Relaxed structures: amorphous Si0.6Al0.4N1.2 on 4H-SiC

The learned potential PET-MAD made the insulator by melting and quenching. DFT then relaxed each cell, the stacks only partly.

A periodic stack with two interfaces, and hydrogen caps where the channel is cut (Al24C120H24N80Si156), relaxed in r2SCAN:
404
Lattice="9.2284 5.328 0 -9.2284 5.328 0 0 0 46.7342" pbc="T T T"
Si -6.179 5.326 0.015
Si -3.096 5.341 0.045
Si -0.031 5.352 0.025
Si 1.481 8.049 0.04
Si 4.586 2.668 0.064
Si -1.581 8.03 0.091
C -3.103 1.796 0.57
C 0.019 1.81 0.552
C 3.059 1.768 0.626
C -1.556 4.425 0.583
C -7.75 4.479 0.602
C -4.627 4.452 0.648
C 1.505 4.454 0.58
C 4.538 4.461 0.641
C 7.649 4.482 0.619
C 3.034 7.15 0.612
C -3.083 7.108 0.685
C -0.03 7.139 0.657
Si -3.08 1.78 2.486
Si 0.007 1.783 2.469
Si 3.069 1.774 2.503
Si -7.703 4.45 2.51
Si -4.612 4.441 2.525
Si -1.538 4.429 2.498
Si 1.536 4.435 2.483
Si 4.593 4.444 2.514
Si 7.683 4.45 2.513
Si -3.075 7.101 2.546
Si -0.002 7.112 2.538
Si 3.07 7.112 2.511
C -1.538 0.888 3.142
C 1.538 0.888 3.142
C -6.152 3.552 3.142
C -3.076 3.552 3.142
C 0 3.552 3.142
C 3.076 3.552 3.142
C 6.152 3.552 3.142
C -4.614 6.216 3.142
C -1.538 6.216 3.142
C 1.538 6.216 3.142
C 4.614 6.216 3.142
C 0 8.88 3.142
Si -1.538 0.888 5.036
Si 1.538 0.888 5.036
Si -6.152 3.552 5.036
Si -3.076 3.552 5.036
Si 0 3.552 5.036
Si 3.076 3.552 5.036
Si 6.152 3.552 5.036
Si -4.614 6.216 5.036
Si -1.538 6.216 5.036
Si 1.538 6.216 5.036
Si 4.614 6.216 5.036
Si 0 8.88 5.036
C -3.076 1.776 5.666
C 0 1.776 5.666
C 3.076 1.776 5.666
C -7.69 4.44 5.666
C -4.614 4.44 5.666
C -1.538 4.44 5.666
C 1.538 4.44 5.666
C 4.614 4.44 5.666
C 7.69 4.44 5.666
C -3.076 7.104 5.666
C 0 7.104 5.666
C 3.076 7.104 5.666
Si -3.076 1.776 7.554
Si 0 1.776 7.554
Si 3.076 1.776 7.554
Si -7.69 4.44 7.554
Si -4.614 4.44 7.554
Si -1.538 4.44 7.554
Si 1.538 4.44 7.554
Si 4.614 4.44 7.554
Si 7.69 4.44 7.554
Si -3.076 7.104 7.554
Si 0 7.104 7.554
Si 3.076 7.104 7.554
C 0 0 8.178
C -4.614 2.664 8.178
C -1.538 2.664 8.178
C 1.538 2.664 8.178
C 4.614 2.664 8.178
C -6.152 5.328 8.178
C -3.076 5.328 8.178
C 0 5.328 8.178
C 3.076 5.328 8.178
C 6.152 5.328 8.178
C -1.538 7.992 8.178
C 1.538 7.992 8.178
Si 0 0 10.071
Si -4.614 2.664 10.071
Si -1.538 2.664 10.071
Si 1.538 2.664 10.071
Si 4.614 2.664 10.071
Si -6.152 5.328 10.071
Si -3.076 5.328 10.071
Si 0 5.328 10.071
Si 3.076 5.328 10.071
Si 6.152 5.328 10.071
Si -1.538 7.992 10.071
Si 1.538 7.992 10.071
C -3.076 1.776 10.702
C 0 1.776 10.702
C 3.076 1.776 10.702
C -7.69 4.44 10.702
C -4.614 4.44 10.702
C -1.538 4.44 10.702
C 1.538 4.44 10.702
C 4.614 4.44 10.702
C 7.69 4.44 10.702
C -3.076 7.104 10.702
C 0 7.104 10.702
C 3.076 7.104 10.702
H -3.076 1.776 11.772
H 0 1.776 11.772
H 3.076 1.776 11.772
H -7.69 4.44 11.772
H -4.614 4.44 11.772
H -1.538 4.44 11.772
H 1.538 4.44 11.772
H 4.614 4.44 11.772
H 7.69 4.44 11.772
H -3.076 7.104 11.772
H 0 7.104 11.772
H 3.076 7.104 11.772
H -3.076 1.776 15.632
H 0 1.776 15.632
H 3.076 1.776 15.632
H -7.69 4.44 15.632
H -4.614 4.44 15.632
H -1.538 4.44 15.632
H 1.538 4.44 15.632
H 4.614 4.44 15.632
H 7.69 4.44 15.632
H -3.076 7.104 15.632
H 0 7.104 15.632
H 3.076 7.104 15.632
C -3.076 1.776 16.702
C 0 1.776 16.702
C 3.076 1.776 16.702
C -7.69 4.44 16.702
C -4.614 4.44 16.702
C -1.538 4.44 16.702
C 1.538 4.44 16.702
C 4.614 4.44 16.702
C 7.69 4.44 16.702
C -3.076 7.104 16.702
C 0 7.104 16.702
C 3.076 7.104 16.702
Si 0 0 17.333
Si -4.614 2.664 17.333
Si -1.538 2.664 17.333
Si 1.538 2.664 17.333
Si 4.614 2.664 17.333
Si -6.152 5.328 17.333
Si -3.076 5.328 17.333
Si 0 5.328 17.333
Si 3.076 5.328 17.333
Si 6.152 5.328 17.333
Si -1.538 7.992 17.333
Si 1.538 7.992 17.333
C 0 0 19.227
C -4.614 2.664 19.227
C -1.538 2.664 19.227
C 1.538 2.664 19.227
C 4.614 2.664 19.227
C -6.152 5.328 19.227
C -3.076 5.328 19.227
C 0 5.328 19.227
C 3.076 5.328 19.227
C 6.152 5.328 19.227
C -1.538 7.992 19.227
C 1.538 7.992 19.227
Si -3.076 1.776 19.85
Si 0 1.776 19.85
Si 3.076 1.776 19.85
Si -7.69 4.44 19.85
Si -4.614 4.44 19.85
Si -1.538 4.44 19.85
Si 1.538 4.44 19.85
Si 4.614 4.44 19.85
Si 7.69 4.44 19.85
Si -3.076 7.104 19.85
Si 0 7.104 19.85
Si 3.076 7.104 19.85
C -3.076 1.776 21.738
C 0 1.776 21.738
C 3.076 1.776 21.738
C -7.69 4.44 21.738
C -4.614 4.44 21.738
C -1.538 4.44 21.738
C 1.538 4.44 21.738
C 4.614 4.44 21.738
C 7.69 4.44 21.738
C -3.076 7.104 21.738
C 0 7.104 21.738
C 3.076 7.104 21.738
Si -1.538 0.888 22.369
Si 1.538 0.888 22.369
Si -6.152 3.552 22.369
Si -3.076 3.552 22.369
Si 0 3.552 22.369
Si 3.076 3.552 22.369
Si 6.152 3.552 22.369
Si -4.614 6.216 22.369
Si -1.538 6.216 22.369
Si 1.538 6.216 22.369
Si 4.614 6.216 22.369
Si 0 8.88 22.369
C -1.538 0.888 24.262
C 1.538 0.888 24.262
C -6.152 3.552 24.262
C -3.076 3.552 24.262
C 0 3.552 24.262
C 3.076 3.552 24.262
C 6.152 3.552 24.262
C -4.614 6.216 24.262
C -1.538 6.216 24.262
C 1.538 6.216 24.262
C 4.614 6.216 24.262
C 0 8.88 24.262
Si 0.002 1.779 24.892
Si 3.08 1.778 24.923
Si -4.619 4.433 24.912
Si -1.542 4.434 24.867
Si 1.544 4.434 24.903
Si 4.622 4.433 24.912
Si -3.078 7.102 24.891
Si 0.015 7.111 24.886
Si 3.086 7.102 24.9
Si 6.145 7.099 24.883
Si -1.537 9.767 24.866
Si 1.551 9.755 24.9
C -1.547 4.417 26.732
C -1.518 9.758 26.736
C 0.003 1.768 26.786
C 1.553 4.429 26.801
C 4.656 4.415 26.813
C -6.135 7.102 26.831
C -3.057 7.091 26.8
C 0.048 7.111 26.769
C 3.125 7.081 26.788
C 6.146 7.087 26.765
C 1.583 9.725 26.782
C -4.614 4.42 26.853
Si -0.009 5.32 27.341
Si -1.493 7.993 27.33
Si 0.043 10.62 27.328
Si -1.558 2.643 27.374
Si -3.071 5.312 27.384
Si 3.116 5.302 27.434
Si 6.201 5.328 27.419
Si 1.533 2.658 27.456
Si -6.161 5.318 27.489
Si 1.621 7.936 27.497
Si -4.582 7.983 27.504
Si 4.634 7.957 27.455
N -0.271 5.358 29.017
N 0.099 10.55 29.045
N -1.8 2.811 29.106
N 3.226 5.281 29.144
N 6.529 5.498 29.141
N -1.502 8.083 29.113
N 1.579 2.521 29.213
N -6.271 5.308 29.234
N -3.064 5.377 29.207
N 1.746 7.621 29.224
N 4.65 7.85 29.319
N -4.462 7.964 29.282
Si -1.536 4.424 29.673
Si -1.343 9.847 29.704
Si -7.754 6.09 29.759
Al 0.126 6.973 29.816
Si -3.017 7.14 29.787
Si -2.983 1.747 29.895
Si 3.202 6.836 29.906
Al 3.141 3.611 29.957
Al -4.805 4.612 30.154
Al 0.611 3.035 30.976
N 0.987 1.151 31.319
N -1.045 4.239 31.279
N -2.572 6.934 31.374
N -1.293 9.643 31.37
N 2.196 3.876 31.613
N 3.393 6.616 31.612
N 6.268 6.973 31.6
N 0.094 6.798 31.715
N -4.585 4.831 31.944
Si -1.368 5.801 32.059
Al 1.922 5.692 32.329
Si -0.33 8.482 32.318
Al -3.1 8.399 32.471
Al 7.305 5.641 32.606
Si 4.86 6.527 32.618
Si -8.137 5.537 32.805
N 1.116 9.127 32.895
Al 2.626 2.649 33.036
Al -3.379 3.926 33.031
N 5.556 4.922 33.181
Si -5.094 5.869 33.261
N -4.683 7.657 33.251
N -0.377 0.93 33.548
N -1.935 5.207 33.534
N -6.732 6.16 33.475
N -1.536 8.387 33.499
N -4.213 2.432 33.881
N 1.841 6.006 34.143
N 1.27 3.278 34.189
Al 1.572 7.892 34.369
Si 0.028 2.234 34.511
N -4.252 5.011 34.641
Al 4.944 3.521 34.728
Si -2.673 5.794 34.931
Si -1.395 8.639 35.145
Si 1.906 4.603 35.15
Si -4.782 3.358 35.291
N -2.858 7.524 35.513
N 3.484 4.024 35.724
N 0.177 8.183 35.664
N 2.756 8.648 35.654
N -0.865 2.56 35.868
N 7.361 4.841 35.873
Al -2.364 1.514 36.338
N -1.827 5.232 36.425
N -3.692 2.979 36.602
N 1.19 4.375 36.828
Si 1.43 8.623 36.766
Si -0.539 3.968 36.872
Al -2.561 6.899 37.246
Si 2.926 3.775 37.369
Si -2.999 4.29 37.513
Si 7.982 4.668 37.462
N 0.526 9.879 37.901
N 2.926 2.19 38.114
N -3.805 5.736 38.073
N 7.203 6.099 38.084
N 1.621 7.461 38.083
N -1.812 8.386 38.119
N -1.545 3.585 38.289
N 3.749 5.127 38.353
Al 1.544 0.891 38.847
Si 2.544 6.234 38.778
Al 0.05 8.101 38.878
Si -5.055 6.584 39.027
Si -1.516 2.085 39.194
Al 5.747 5.634 39.322
N 0.144 1.814 39.779
Si -2.41 8.178 39.826
N -6.242 5.622 39.9
N -4.048 7.565 40.086
N -2.97 1.918 40.151
N -0.894 7.415 40.258
N 6.733 4.456 40.394
N 2.223 6.226 40.422
Si 0.603 2.666 41.215
N -0.008 4.28 41.198
Si 1.503 5.068 41.499
Al 4.378 2.827 41.703
Al -6.151 5.272 41.662
N 2.35 3.507 41.817
Si -3.173 1.924 41.862
Al -1.629 4.68 41.896
Al 2.92 7.28 41.859
Al -0.391 7.333 41.975
Si 7.12 4.533 42.065
N -2.865 3.522 42.437
N 4.536 6.609 42.372
N -6.358 3.705 42.559
N 7.252 6.165 42.619
N -0.595 9.054 42.63
N 0.548 1.805 42.72
N 5.769 3.609 42.73
N -1.634 6.243 42.749
N 1.324 6.407 42.673
N -5.677 6.74 42.74
Si 2.069 2.389 43.339
Si -0.804 1.345 43.81
Al -3.018 3.527 44.248
Al 4.516 6.207 44.169
Si -6.211 3.659 44.262
Al -4.804 6.288 44.338
Si -0.217 9.079 44.265
Si 5.884 3.592 44.404
Si -1.609 6.271 44.392
Si 1.391 6.284 44.378
N -1.562 2.531 44.882
N -4.729 2.743 44.908
N 1.837 2.726 44.913
N 9.015 5.336 44.9
N 2.863 5.667 44.949
N 1.387 8.139 44.88
N -6.071 5.15 45.044
N 5.846 5.178 45.025
N -3.035 5.37 44.971
N -0.09 5.67 45.037
N -1.619 8.058 44.995
N -4.446 7.885 45.114
Si 1.595 2.69 46.547
Si -1.516 2.63 46.615
Si -0.058 0.066 46.668
Si -4.653 2.697 46.718
Si 6.065 5.333 46.72
Si 3.004 5.368 46.672

A periodic stack with two interfaces, and hydrogen caps where the channel is cut (Al24C120H24N80Si156), relaxed in r2SCAN:
404
Lattice="9.2284 5.328 0 -9.2284 5.328 0 0 0 45.3586" pbc="T T T"
Si -9.209 5.322 0.048
Si 1.534 2.677 0.067
Si 4.579 2.681 0.083
Si -6.142 5.314 0.085
Si 3.047 5.311 0.114
Si 1.555 7.98 0.113
C -3.063 1.774 0.499
C -1.55 4.434 0.504
C 0.003 1.776 0.645
C -4.584 4.413 0.579
C 7.685 4.458 0.617
C -3.102 7.107 0.642
C -0.029 7.126 0.636
C 3.129 7.11 0.61
C 3.068 1.776 0.676
C 1.492 4.445 0.694
C 4.612 4.446 0.663
C 1.543 9.756 0.696
Si -3.077 1.778 2.462
Si -0.004 1.779 2.525
Si 3.077 1.777 2.545
Si -4.601 4.425 2.492
Si -1.54 4.436 2.467
Si 1.521 4.44 2.542
Si 4.619 4.44 2.535
Si 7.689 4.441 2.507
Si -3.081 7.1 2.519
Si -0.011 7.108 2.514
Si 3.099 7.11 2.512
Si 1.536 9.764 2.553
C -1.538 0.888 3.142
C 1.538 0.888 3.142
C -6.152 3.552 3.142
C -3.076 3.552 3.142
C 0 3.552 3.142
C 3.076 3.552 3.142
C 6.152 3.552 3.142
C -4.614 6.216 3.142
C -1.538 6.216 3.142
C 1.538 6.216 3.142
C 4.614 6.216 3.142
C 0 8.88 3.142
Si -1.538 0.888 5.036
Si 1.538 0.888 5.036
Si -6.152 3.552 5.036
Si -3.076 3.552 5.036
Si 0 3.552 5.036
Si 3.076 3.552 5.036
Si 6.152 3.552 5.036
Si -4.614 6.216 5.036
Si -1.538 6.216 5.036
Si 1.538 6.216 5.036
Si 4.614 6.216 5.036
Si 0 8.88 5.036
C -3.076 1.776 5.666
C 0 1.776 5.666
C 3.076 1.776 5.666
C -7.69 4.44 5.666
C -4.614 4.44 5.666
C -1.538 4.44 5.666
C 1.538 4.44 5.666
C 4.614 4.44 5.666
C 7.69 4.44 5.666
C -3.076 7.104 5.666
C 0 7.104 5.666
C 3.076 7.104 5.666
Si -3.076 1.776 7.554
Si 0 1.776 7.554
Si 3.076 1.776 7.554
Si -7.69 4.44 7.554
Si -4.614 4.44 7.554
Si -1.538 4.44 7.554
Si 1.538 4.44 7.554
Si 4.614 4.44 7.554
Si 7.69 4.44 7.554
Si -3.076 7.104 7.554
Si 0 7.104 7.554
Si 3.076 7.104 7.554
C 0 0 8.178
C -4.614 2.664 8.178
C -1.538 2.664 8.178
C 1.538 2.664 8.178
C 4.614 2.664 8.178
C -6.152 5.328 8.178
C -3.076 5.328 8.178
C 0 5.328 8.178
C 3.076 5.328 8.178
C 6.152 5.328 8.178
C -1.538 7.992 8.178
C 1.538 7.992 8.178
Si 0 0 10.071
Si -4.614 2.664 10.071
Si -1.538 2.664 10.071
Si 1.538 2.664 10.071
Si 4.614 2.664 10.071
Si -6.152 5.328 10.071
Si -3.076 5.328 10.071
Si 0 5.328 10.071
Si 3.076 5.328 10.071
Si 6.152 5.328 10.071
Si -1.538 7.992 10.071
Si 1.538 7.992 10.071
C -3.076 1.776 10.702
C 0 1.776 10.702
C 3.076 1.776 10.702
C -7.69 4.44 10.702
C -4.614 4.44 10.702
C -1.538 4.44 10.702
C 1.538 4.44 10.702
C 4.614 4.44 10.702
C 7.69 4.44 10.702
C -3.076 7.104 10.702
C 0 7.104 10.702
C 3.076 7.104 10.702
H -3.076 1.776 11.772
H 0 1.776 11.772
H 3.076 1.776 11.772
H -7.69 4.44 11.772
H -4.614 4.44 11.772
H -1.538 4.44 11.772
H 1.538 4.44 11.772
H 4.614 4.44 11.772
H 7.69 4.44 11.772
H -3.076 7.104 11.772
H 0 7.104 11.772
H 3.076 7.104 11.772
H -3.076 1.776 15.632
H 0 1.776 15.632
H 3.076 1.776 15.632
H -7.69 4.44 15.632
H -4.614 4.44 15.632
H -1.538 4.44 15.632
H 1.538 4.44 15.632
H 4.614 4.44 15.632
H 7.69 4.44 15.632
H -3.076 7.104 15.632
H 0 7.104 15.632
H 3.076 7.104 15.632
C -3.076 1.776 16.702
C 0 1.776 16.702
C 3.076 1.776 16.702
C -7.69 4.44 16.702
C -4.614 4.44 16.702
C -1.538 4.44 16.702
C 1.538 4.44 16.702
C 4.614 4.44 16.702
C 7.69 4.44 16.702
C -3.076 7.104 16.702
C 0 7.104 16.702
C 3.076 7.104 16.702
Si 0 0 17.333
Si -4.614 2.664 17.333
Si -1.538 2.664 17.333
Si 1.538 2.664 17.333
Si 4.614 2.664 17.333
Si -6.152 5.328 17.333
Si -3.076 5.328 17.333
Si 0 5.328 17.333
Si 3.076 5.328 17.333
Si 6.152 5.328 17.333
Si -1.538 7.992 17.333
Si 1.538 7.992 17.333
C 0 0 19.227
C -4.614 2.664 19.227
C -1.538 2.664 19.227
C 1.538 2.664 19.227
C 4.614 2.664 19.227
C -6.152 5.328 19.227
C -3.076 5.328 19.227
C 0 5.328 19.227
C 3.076 5.328 19.227
C 6.152 5.328 19.227
C -1.538 7.992 19.227
C 1.538 7.992 19.227
Si -3.076 1.776 19.85
Si 0 1.776 19.85
Si 3.076 1.776 19.85
Si -7.69 4.44 19.85
Si -4.614 4.44 19.85
Si -1.538 4.44 19.85
Si 1.538 4.44 19.85
Si 4.614 4.44 19.85
Si 7.69 4.44 19.85
Si -3.076 7.104 19.85
Si 0 7.104 19.85
Si 3.076 7.104 19.85
C -3.076 1.776 21.738
C 0 1.776 21.738
C 3.076 1.776 21.738
C -7.69 4.44 21.738
C -4.614 4.44 21.738
C -1.538 4.44 21.738
C 1.538 4.44 21.738
C 4.614 4.44 21.738
C 7.69 4.44 21.738
C -3.076 7.104 21.738
C 0 7.104 21.738
C 3.076 7.104 21.738
Si -1.538 0.888 22.369
Si 1.538 0.888 22.369
Si -6.152 3.552 22.369
Si -3.076 3.552 22.369
Si 0 3.552 22.369
Si 3.076 3.552 22.369
Si 6.152 3.552 22.369
Si -4.614 6.216 22.369
Si -1.538 6.216 22.369
Si 1.538 6.216 22.369
Si 4.614 6.216 22.369
Si 0 8.88 22.369
C -1.538 0.888 24.262
C 1.538 0.888 24.262
C -6.152 3.552 24.262
C -3.076 3.552 24.262
C 0 3.552 24.262
C 3.076 3.552 24.262
C 6.152 3.552 24.262
C -4.614 6.216 24.262
C -1.538 6.216 24.262
C 1.538 6.216 24.262
C 4.614 6.216 24.262
C 0 8.88 24.262
Si -3.056 1.786 24.895
Si -0.002 1.773 24.924
Si 3.072 1.773 24.886
Si -4.62 4.436 24.855
Si -1.535 4.439 24.906
Si 1.544 4.436 24.896
Si 4.615 4.44 24.875
Si -3.072 7.108 24.894
Si -0.004 7.106 24.906
Si 3.069 7.1 24.884
Si -1.539 9.763 24.899
Si 1.534 9.767 24.893
C -4.633 4.426 26.717
C 4.622 4.448 26.725
C -3.02 1.81 26.782
C 0.01 1.766 26.848
C 1.558 4.425 26.786
C -1.525 4.454 26.798
C -6.153 7.089 26.778
C -3.078 7.103 26.78
C -0.003 7.115 26.804
C 3.065 7.099 26.763
C -1.544 9.758 26.789
C 1.527 9.767 26.776
Si 4.627 7.977 27.294
Si 1.563 2.649 27.417
Si 4.605 2.684 27.398
Si -6.162 5.308 27.351
Si -3.103 5.308 27.358
Si 0.03 5.344 27.421
Si 3.1 5.333 27.407
Si 6.159 5.348 27.367
Si 1.539 7.992 27.448
Si -1.558 7.99 27.456
Si -0.023 10.628 27.47
Si -1.464 2.717 27.554
N -3.39 5.285 29.049
N 4.64 7.966 29.034
N 4.53 2.643 29.1
N 0.201 5.361 29.138
N 3.326 5.357 29.132
N 6.127 5.472 29.077
N 1.657 2.751 29.218
N -6.22 5.105 29.167
N 1.418 8.062 29.176
N -0.027 10.429 29.201
N -1.124 2.963 29.279
N -1.64 7.957 29.252
Si -4.642 4.263 29.631
Si 4.695 6.289 29.62
Al -3.261 7.048 29.723
Si 0.34 3.785 29.813
Si 1.403 9.629 29.792
Al 3.242 3.655 29.857
Al 7.482 4.539 29.935
Al 0.009 7.078 29.87
Al -6.881 6.53 30.343
Al -2.099 3.511 30.694
N -4.053 4 31.247
N -7.54 4.991 31.319
N 4.709 6.324 31.307
N -1.653 5.086 31.505
N -3.788 6.834 31.466
N 2.849 2.508 31.603
N 0.704 4.051 31.573
N 0.125 7.111 31.709
N 6.871 4.578 31.778
Si -3.935 2.418 32.075
N -2.235 2.374 32.134
Si -3.183 5.399 32.054
Si 5.142 4.885 32.151
Si -0.153 5.448 32.183
Si 4.444 2.577 32.262
Si 1.466 2.894 32.675
N 0.429 1.483 32.93
Si -7.976 5.245 32.95
Si -0.388 7.598 33.266
Si 7.511 4.379 33.362
N 4.334 7.969 33.395
Si -1.24 1.903 33.458
N 4.308 5.1 33.712
N 0.053 9.349 33.688
N -3.309 5.346 33.759
N -1.999 8.024 33.813
N -6.579 5.245 33.937
N -0.18 5.958 33.894
Al -4.934 4.358 33.979
N -4.664 7.807 33.994
N 7.191 5.848 34.13
N 1.983 3.427 34.228
Si 3.994 6.642 34.388
Si -3.221 6.977 34.467
N -1.005 3.074 34.675
Si 3.62 3.784 34.73
Al -1.359 4.855 35.011
N 2.572 7.034 35.266
Al 0.664 3.236 35.584
Al 0.883 6.358 35.594
Si -6.582 5.327 35.655
N -5.097 4.245 35.835
N 5.017 6.969 35.773
Si -0.106 9.316 35.795
Al 6.483 5.936 35.851
N -2.854 6.349 36.092
N -0.145 7.713 36.246
N 0.096 4.858 36.32
N -8.115 5.056 36.305
Si 3.69 7.926 36.324
N 3.729 4.07 36.381
N 7.652 4.641 36.386
N -5.741 6.442 36.642
Si -4.281 5.569 36.816
Al -1.549 7.168 37.347
N 1.102 2.572 37.402
Al 3.008 2.676 37.416
N 3.13 8.2 37.823
Al 0.848 0.758 37.857
Al -0.047 4.088 38.005
Si 7.32 4.675 38.041
Al 4.284 4.738 38.065
N 5.903 5.67 38.072
N -3.975 5.039 38.414
N -1.217 5.795 38.583
N -1.622 3.255 38.741
N -1.975 8.448 38.702
N -0.798 0.545 38.782
N 4.052 3.045 38.895
Al -2.467 1.65 39.031
Al -5.52 4.207 38.978
N 2.994 5.587 39.109
Si -2.486 4.73 39.192
Si 2.79 7.248 39.16
N -7.349 5.13 39.299
N 1.033 7.554 39.477
Si -0.151 6.269 39.866
N 0.553 4.635 40.122
N 3.882 8.161 40.196
Si 0.949 9.075 40.227
Si -1.871 8.333 40.417
Si -0.743 0.51 40.523
Si 4.217 2.799 40.52
Si 2.24 5.029 40.534
Al -0.917 3.332 40.57
N -0.62 9.513 40.846
N -2.104 1.465 40.93
N -2.418 4.4 40.924
Si -7.03 5.875 40.851
N -1.146 6.928 41.062
N -5.498 6.533 41.179
N 0.607 1.437 41.272
N -3.402 8.562 41.26
N 3.059 3.792 41.394
N -7.243 4.243 41.591
N 2.179 6.417 41.598
Al 3.375 7.873 41.889
Al -3.158 3.998 42.484
Al 6.434 6.694 42.686
Al -1.5 6.432 42.774
Al -4.904 6.276 42.924
Si 0.289 1.689 43.022
Si 6.013 3.546 42.964
Si 2.902 3.655 43.068
Si 1.544 6.29 43.126
N -4.3 2.635 43.198
Si 1.658 9.69 43.243
N -1.32 2.367 43.47
N -3.173 5.522 43.496
N 4.431 2.787 43.635
N 6.059 5.149 43.56
N 0.019 5.64 43.579
N -1.888 8.033 43.636
N 1.567 2.681 43.663
N -6.162 5.218 43.746
N -8.906 5.395 43.694
N 1.677 7.999 43.731
N 2.802 5.218 43.795
Si -4.569 2.662 45.138
Si -1.486 2.628 45.242
Si 6.138 5.299 45.294
Si -3.099 5.365 45.284
Si -0.012 5.365 45.303
Si -1.587 8.026 45.323
